Relaxed point defects in Y2AlGe3 (Pnma)

Each is one defect in a periodic cell, named by the atoms that it adds and removes. Nearby atoms may have rearranged, and its site needn't be the most stable one. Unless it was free, the lattice is the bulk crystal's, which may come from another functional.

One Y vacancy (Al16Ge48Y31), relaxed in PBEsol:
95
Lattice="6.7334 -8.3096 0 13.4668 0 0 13.4668 -16.6191 17.5018" pbc="T T T"
Ge 8.407 -7.271 0.617
Ge 15.153 -7.271 0.615
Ge 8.41 -3.112 0.618
Ge 15.144 -3.12 0.618
Al 13.779 -9.343 1.139
Al 20.511 -9.349 1.146
Al 7.044 -5.192 1.146
Al 13.779 -5.198 1.139
Y 11.22 -7.271 1.48
Y 17.982 -7.271 1.493
Y 4.497 -3.117 1.474
Y 11.231 -3.115 1.474
Ge 9.843 -9.36 3.025
Ge 16.573 -9.346 3.002
Ge 9.843 -5.182 3.025
Ge 16.573 -5.196 3.002
Ge 12.447 -9.351 3.313
Ge 19.2 -9.363 3.328
Ge 5.733 -5.178 3.328
Ge 12.447 -5.19 3.313
Y 14.574 -11.414 3.58
Y 21.307 -11.437 3.58
Y 7.843 -7.271 3.611
Y 14.568 -7.271 3.573
Y 11.218 -11.434 5.193
Y 17.951 -11.417 5.193
Y 11.212 -7.271 5.17
Y 17.936 -7.271 5.159
Ge 15.847 -9.353 5.457
Ge 9.069 -9.303 5.453
Ge 9.069 -5.239 5.453
Ge 15.847 -5.188 5.457
Ge 19.952 -13.499 5.741
Ge 13.218 -9.352 5.741
Ge 13.276 -13.615 5.754
Ge 20.01 -9.237 5.754
Y 14.606 -11.407 7.274
Y 21.339 -11.444 7.274
Y 14.615 -7.271 7.274
Al 23.918 -13.556 7.648
Al 17.101 -13.541 7.638
Al 10.367 -9.31 7.638
Al 17.185 -9.295 7.648
Ge 18.552 -15.58 8.12
Ge 25.437 -15.58 8.112
Ge 11.769 -11.414 8.131
Ge 18.502 -11.438 8.131
Ge 15.119 -13.504 9.315
Ge 8.385 -9.348 9.315
Ge 21.89 -13.509 9.381
Ge 15.157 -9.342 9.381
Al 16.478 -15.58 9.791
Al 23.317 -15.58 9.82
Al 9.772 -11.409 9.895
Al 16.505 -11.443 9.895
Y 19.059 -17.656 10.226
Y 25.797 -17.677 10.24
Y 12.33 -13.484 10.24
Y 19.059 -13.505 10.226
Ge 13.695 -15.58 11.778
Ge 20.427 -15.58 11.79
Ge 13.716 -11.414 11.771
Ge 20.45 -11.437 11.771
Ge 17.803 -15.58 12.024
Ge 17.834 -19.736 12.071
Ge 24.568 -19.735 12.071
Ge 24.556 -15.58 12.056
Y 15.721 -17.662 12.3
Y 22.465 -17.645 12.331
Y 15.721 -13.499 12.3
Y 22.465 -13.516 12.331
Y 19.092 -17.652 13.919
Y 25.842 -17.658 13.925
Y 12.375 -13.503 13.925
Y 19.092 -13.509 13.919
Ge 21.218 -19.731 14.195
Ge 27.951 -19.74 14.195
Ge 14.486 -15.58 14.19
Ge 21.212 -15.58 14.2
Ge 17.119 -19.734 14.522
Ge 23.852 -19.737 14.522
Ge 17.103 -15.58 14.494
Ge 23.865 -15.58 14.532
Y 22.422 -21.811 16.015
Y 29.161 -21.813 16.011
Y 15.689 -17.659 16.015
Y 22.427 -17.657 16.011
Al 19.87 -19.734 16.352
Al 26.603 -19.736 16.352
Al 13.144 -15.58 16.353
Al 19.87 -15.58 16.36
Ge 18.506 -21.817 16.889
Ge 25.233 -21.812 16.885
Ge 18.499 -17.659 16.885
Ge 25.239 -17.653 16.889

One Al vacancy (Al15Ge48Y32), relaxed in PBEsol:
95
Lattice="6.7334 -8.3096 0 13.4668 0 0 13.4668 -16.6191 17.5018" pbc="T T T"
Ge 8.432 -7.271 0.606
Ge 15.145 -7.271 0.618
Ge 8.421 -3.121 0.611
Ge 15.154 -3.111 0.611
Al 13.783 -9.355 1.142
Al 20.523 -9.341 1.144
Al 7.056 -5.2 1.144
Al 13.783 -5.186 1.142
Y 11.243 -7.271 1.497
Y 17.964 -7.271 1.491
Y 4.501 -3.119 1.49
Y 11.235 -3.113 1.49
Ge 9.821 -9.348 2.995
Ge 16.558 -9.347 3.001
Ge 9.821 -5.193 2.995
Ge 16.558 -5.195 3.001
Ge 12.453 -9.359 3.313
Ge 19.191 -9.343 3.315
Ge 5.724 -5.199 3.315
Ge 12.453 -5.183 3.313
Y 14.564 -11.433 3.575
Y 21.297 -11.418 3.575
Y 7.833 -7.271 3.587
Y 14.554 -7.271 3.578
Y 11.2 -11.436 5.177
Y 17.933 -11.416 5.177
Y 11.208 -7.271 5.172
Y 17.924 -7.271 5.172
Ge 9.099 -9.355 5.446
Ge 15.822 -9.351 5.443
Ge 9.099 -5.187 5.446
Ge 15.822 -5.191 5.443
Ge 13.213 -13.519 5.765
Ge 19.929 -13.505 5.751
Ge 13.196 -9.347 5.751
Ge 19.946 -9.333 5.765
Y 14.602 -11.421 7.275
Y 21.336 -11.43 7.275
Y 7.953 -7.271 7.33
Y 14.589 -7.271 7.254
Al 17.156 -13.515 7.632
Al 23.878 -13.519 7.631
Al 10.423 -9.337 7.632
Al 17.145 -9.332 7.631
Ge 18.53 -15.58 8.092
Ge 25.303 -15.58 8.126
Ge 11.788 -11.437 8.13
Ge 18.521 -11.415 8.13
Ge 15.281 -13.541 9.387
Ge 21.851 -13.541 9.375
Ge 8.548 -9.311 9.387
Ge 15.117 -9.311 9.375
Al 23.295 -15.58 9.845
Al 9.759 -11.449 9.858
Al 16.492 -11.402 9.858
Y 25.895 -17.665 10.195
Y 18.971 -17.637 10.226
Y 12.429 -13.496 10.195
Y 18.971 -13.524 10.226
Ge 13.694 -15.58 11.807
Ge 20.34 -15.58 11.847
Ge 20.44 -11.459 11.76
Ge 13.707 -11.393 11.76
Ge 17.725 -15.58 11.92
Ge 24.565 -19.712 12.051
Ge 24.585 -15.58 12.059
Ge 11.098 -11.449 12.051
Y 15.722 -17.689 12.311
Y 22.453 -17.629 12.322
Y 15.722 -13.471 12.311
Y 22.453 -13.532 12.322
Y 25.84 -17.661 13.926
Y 19.08 -17.649 13.922
Y 12.373 -13.499 13.926
Y 19.08 -13.512 13.922
Ge 21.21 -19.721 14.189
Ge 27.943 -19.75 14.189
Ge 14.497 -15.58 14.197
Ge 21.213 -15.58 14.217
Ge 17.089 -15.58 14.422
Ge 17.102 -19.742 14.499
Ge 23.835 -19.728 14.499
Ge 23.871 -15.58 14.544
Y 22.436 -21.813 16.01
Y 29.164 -21.814 16.022
Y 15.702 -17.657 16.01
Y 22.43 -17.656 16.022
Al 19.875 -19.731 16.36
Al 26.608 -19.74 16.36
Al 13.14 -15.58 16.356
Al 19.866 -15.58 16.365
Ge 18.51 -21.812 16.89
Ge 25.236 -21.812 16.89
Ge 18.503 -17.659 16.89
Ge 25.243 -17.658 16.89

One Ge vacancy (Al16Ge47Y32), relaxed in PBEsol:
95
Lattice="6.7334 -8.3096 0 13.4668 0 0 13.4668 -16.6191 17.5018" pbc="T T T"
Ge 8.429 -7.271 0.623
Ge 15.178 -7.271 0.618
Ge 8.441 -3.109 0.608
Ge 15.175 -3.123 0.608
Al 13.795 -9.347 1.143
Al 13.795 -5.195 1.143
Al 20.54 -9.355 1.157
Al 7.074 -5.187 1.157
Y 11.227 -7.271 1.491
Y 17.989 -7.271 1.474
Y 4.51 -3.119 1.483
Y 11.243 -3.113 1.483
Ge 9.805 -9.351 2.994
Ge 16.542 -9.344 2.977
Ge 9.805 -5.191 2.994
Ge 16.542 -5.197 2.977
Ge 19.178 -9.352 3.309
Ge 12.441 -9.347 3.309
Ge 5.711 -5.19 3.309
Ge 12.441 -5.195 3.309
Y 14.551 -11.42 3.581
Y 21.284 -11.432 3.581
Y 7.815 -7.271 3.58
Y 14.55 -7.271 3.577
Y 11.178 -11.423 5.173
Y 17.911 -11.428 5.173
Y 11.175 -7.271 5.181
Y 17.916 -7.271 5.173
Ge 9.069 -9.346 5.447
Ge 15.812 -9.347 5.434
Ge 9.069 -5.196 5.447
Ge 15.812 -5.194 5.434
Ge 13.179 -13.503 5.746
Ge 19.911 -13.504 5.749
Ge 13.178 -9.348 5.749
Ge 19.913 -9.348 5.746
Y 14.582 -11.425 7.27
Y 21.315 -11.426 7.27
Y 7.837 -7.271 7.286
Y 14.598 -7.271 7.26
Al 17.125 -13.525 7.628
Al 23.875 -13.507 7.602
Al 10.392 -9.326 7.628
Al 17.141 -9.344 7.602
Ge 18.543 -15.58 8.142
Ge 25.245 -15.58 8.144
Ge 11.753 -11.421 8.137
Ge 18.486 -11.43 8.137
Ge 21.874 -13.51 9.349
Ge 15.141 -9.341 9.349
Ge 15.13 -13.513 9.41
Ge 8.397 -9.338 9.41
Al 16.552 -15.58 9.855
Al 23.237 -15.58 9.927
Al 9.752 -11.433 9.901
Al 16.486 -11.418 9.901
Y 19.078 -17.675 10.24
Y 25.768 -17.69 10.205
Y 12.301 -13.471 10.205
Y 19.078 -13.486 10.24
Ge 20.472 -15.58 11.723
Ge 13.72 -11.473 11.78
Ge 20.453 -11.378 11.78
Ge 24.76 -15.58 12
Ge 17.834 -19.732 12.06
Ge 24.567 -19.739 12.06
Ge 17.83 -15.58 12.063
Y 15.756 -17.668 12.344
Y 22.472 -17.651 12.315
Y 15.756 -13.493 12.344
Y 22.472 -13.51 12.315
Y 19.099 -17.653 13.931
Y 25.842 -17.682 13.928
Y 12.375 -13.478 13.928
Y 19.099 -13.508 13.931
Ge 14.453 -15.58 13.998
Ge 21.242 -19.723 14.203
Ge 27.976 -19.747 14.203
Ge 21.203 -15.58 14.186
Ge 23.819 -15.58 14.361
Ge 17.117 -19.728 14.516
Ge 23.851 -19.743 14.516
Ge 17.073 -15.58 14.491
Y 22.423 -21.829 16.025
Y 29.206 -21.833 16.009
Y 15.69 -17.641 16.025
Y 22.472 -17.638 16.009
Al 13.226 -15.58 16.291
Al 26.635 -19.751 16.369
Al 19.901 -19.72 16.369
Al 19.905 -15.58 16.378
Ge 18.565 -21.828 16.874
Ge 25.249 -21.819 16.89
Ge 18.515 -17.651 16.89
Ge 25.298 -17.643 16.874
